Relaxed structures from a DFT study of Ta (Im-3m); in shear on (110) along [1-10]

They can include metastable forms, forms that only their symmetry keeps from distorting, and reference structures, such as a clean host or a free molecule. Many lattices were held, and may come from another functional.

The crystal (Ta), relaxed in r2SCAN with its shear strain held at 1.4% and its other strains free:
{"group": "Immm", "cell": {"a": 3.28, "b": 3.303, "c": 3.326}, "sites": [["Ta", "2a", 0, 0, 0]]}

The crystal (Ta), relaxed in r2SCAN with its shear strain held at 3.5% and its other strains free:
{"group": "C2/m", "cell": {"a": 4.672, "b": 3.302, "c": 3.246, "beta": 133.97}, "sites": [["Ta", "2a", 0, 0, 0]]}

The crystal (Ta), relaxed in r2SCAN with its shear strain held at 7% and its other strains free:
{"group": "C2/m", "cell": {"a": 4.67, "b": 3.307, "c": 3.19, "beta": 132.89}, "sites": [["Ta", "2a", 0, 0, 0]]}

The crystal (Ta), relaxed in r2SCAN with its shear strain held at 14% and its other strains free:
{"group": "C2/m", "cell": {"a": 4.634, "b": 3.375, "c": 3.056, "beta": 130.64}, "sites": [["Ta", "2a", 0, 0, 0]]}

The crystal (Ta), relaxed in r2SCAN with its shear strain held at 8.75% and its other strains free:
{"group": "C2/m", "cell": {"a": 4.667, "b": 3.311, "c": 3.162, "beta": 132.33}, "sites": [["Ta", "2a", 0, 0, 0]]}

The crystal (Ta), relaxed in r2SCAN with its shear strain held at 11.85% and its other strains free:
{"group": "C2/m", "cell": {"a": 4.643, "b": 3.35, "c": 3.097, "beta": 131.31}, "sites": [["Ta", "2a", 0, 0, 0]]}

The crystal (Ta), relaxed in r2SCAN with its shear strain held at 11.17% and its other strains free:
{"group": "C2/m", "cell": {"a": 4.653, "b": 3.334, "c": 3.115, "beta": 131.53}, "sites": [["Ta", "2a", 0, 0, 0]]}

The crystal (Ta), relaxed in r2SCAN with its shear strain held at 10.5% and its other strains free:
{"group": "C2/m", "cell": {"a": 4.66, "b": 3.323, "c": 3.13, "beta": 131.76}, "sites": [["Ta", "2a", 0, 0, 0]]}

The crystal (Ta), relaxed in r2SCAN with its shear strain held at 9.63% and its other strains free:
{"group": "C2/m", "cell": {"a": 4.665, "b": 3.315, "c": 3.147, "beta": 132.04}, "sites": [["Ta", "2a", 0, 0, 0]]}

The crystal (Ta), relaxed in PBEsol with its shear strain held at 1.4% and its other strains free:
{"group": "Immm", "cell": {"a": 3.257, "b": 3.28, "c": 3.303}, "sites": [["Ta", "2a", 0, 0, 0]]}

The crystal (Ta), relaxed in PBEsol with its shear strain held at 3.5% and its other strains free:
{"group": "C2/m", "cell": {"a": 4.638, "b": 3.282, "c": 3.223, "beta": 133.97}, "sites": [["Ta", "2a", 0, 0, 0]]}

The crystal (Ta), relaxed in PBEsol with its shear strain held at 7% and its other strains free:
{"group": "C2/m", "cell": {"a": 4.636, "b": 3.287, "c": 3.167, "beta": 132.89}, "sites": [["Ta", "2a", 0, 0, 0]]}

The crystal (Ta), relaxed in PBEsol with its shear strain held at 10.5% and its other strains free:
{"group": "C2/m", "cell": {"a": 4.622, "b": 3.306, "c": 3.106, "beta": 131.73}, "sites": [["Ta", "2a", 0, 0, 0]]}

The crystal (Ta), relaxed in PBEsol with its shear strain held at 14% and its other strains free:
{"group": "C2/m", "cell": {"a": 4.605, "b": 3.335, "c": 3.042, "beta": 130.55}, "sites": [["Ta", "2a", 0, 0, 0]]}

The crystal (Ta), relaxed in PBEsol with its shear strain held at 17.5% and its other strains free:
{"group": "C2/m", "cell": {"a": 4.608, "b": 3.342, "c": 2.994, "beta": 129.35}, "sites": [["Ta", "2a", 0, 0, 0]]}

The crystal (Ta), relaxed in PBEsol with its shear strain held at 21% and its other strains free:
{"group": "C2/m", "cell": {"a": 4.623, "b": 3.341, "c": 2.951, "beta": 128.19}, "sites": [["Ta", "2a", 0, 0, 0]]}

The crystal (Ta), relaxed in PBEsol with its shear strain held at 24.5% and its other strains free:
{"group": "C2/m", "cell": {"a": 4.642, "b": 3.327, "c": 2.915, "beta": 126.97}, "sites": [["Ta", "2a", 0, 0, 0]]}

The crystal (Ta), relaxed in PBEsol with its shear strain held at 28% and its other strains free:
{"group": "C2/m", "cell": {"a": 4.667, "b": 3.299, "c": 2.886, "beta": 125.71}, "sites": [["Ta", "2a", 0, 0, 0]]}

The crystal (Ta), relaxed in PBEsol with its shear strain held at 31.5% and its other strains free:
{"group": "C2/m", "cell": {"a": 4.701, "b": 3.264, "c": 2.861, "beta": 124.49}, "sites": [["Ta", "2a", 0, 0, 0]]}

The crystal (Ta), relaxed in PBEsol with its shear strain held at 35% and its other strains free:
{"group": "C2/m", "cell": {"a": 4.771, "b": 3.207, "c": 2.844, "beta": 123.59}, "sites": [["Ta", "2a", 0, 0, 0]]}

The crystal (Ta), relaxed in PBEsol with its shear strain held at 33.25% and its other strains free:
{"group": "C2/m", "cell": {"a": 4.721, "b": 3.243, "c": 2.85, "beta": 123.89}, "sites": [["Ta", "2a", 0, 0, 0]]}

The crystal (Ta), relaxed in PBEsol with its shear strain held at 30.26% and its other strains free:
{"group": "C2/m", "cell": {"a": 4.689, "b": 3.277, "c": 2.869, "beta": 124.93}, "sites": [["Ta", "2a", 0, 0, 0]]}

The crystal (Ta), relaxed in PBEsol with its shear strain held at 12.25% and its other strains free:
{"group": "C2/m", "cell": {"a": 4.609, "b": 3.325, "c": 3.071, "beta": 131.14}, "sites": [["Ta", "2a", 0, 0, 0]]}

The crystal (Ta), relaxed in PBEsol with its shear strain held at 11.37% and its other strains free:
{"group": "C2/m", "cell": {"a": 4.614, "b": 3.317, "c": 3.088, "beta": 131.44}, "sites": [["Ta", "2a", 0, 0, 0]]}

The crystal (Ta), relaxed in RPBE with its shear strain held at 1.4% and its other strains free:
{"group": "Immm", "cell": {"a": 3.314, "b": 3.337, "c": 3.361}, "sites": [["Ta", "2a", 0, 0, 0]]}

The crystal (Ta), relaxed in RPBE with its shear strain held at 3.5% and its other strains free:
{"group": "C2/m", "cell": {"a": 4.72, "b": 3.338, "c": 3.28, "beta": 133.98}, "sites": [["Ta", "2a", 0, 0, 0]]}

The crystal (Ta), relaxed in RPBE with its shear strain held at 7% and its other strains free:
{"group": "C2/m", "cell": {"a": 4.719, "b": 3.341, "c": 3.224, "beta": 132.9}, "sites": [["Ta", "2a", 0, 0, 0]]}

The crystal (Ta), relaxed in RPBE with its shear strain held at 14% and its other strains free:
{"group": "C2/m", "cell": {"a": 4.688, "b": 3.4, "c": 3.092, "beta": 130.64}, "sites": [["Ta", "2a", 0, 0, 0]]}

The crystal (Ta), relaxed in RPBE with its shear strain held at 17.5% and its other strains free:
{"group": "C2/m", "cell": {"a": 4.695, "b": 3.41, "c": 3.041, "beta": 129.5}, "sites": [["Ta", "2a", 0, 0, 0]]}

The crystal (Ta), relaxed in RPBE with its shear strain held at 12.25% and its other strains free:
{"group": "C2/m", "cell": {"a": 4.696, "b": 3.381, "c": 3.126, "beta": 131.2}, "sites": [["Ta", "2a", 0, 0, 0]]}

The crystal (Ta), relaxed in RPBE with its shear strain held at 8.75% and its other strains free:
{"group": "C2/m", "cell": {"a": 4.717, "b": 3.346, "c": 3.195, "beta": 132.34}, "sites": [["Ta", "2a", 0, 0, 0]]}

The crystal (Ta), relaxed in RPBE with its shear strain held at 10.5% and its other strains free:
{"group": "C2/m", "cell": {"a": 4.712, "b": 3.354, "c": 3.165, "beta": 131.77}, "sites": [["Ta", "2a", 0, 0, 0]]}
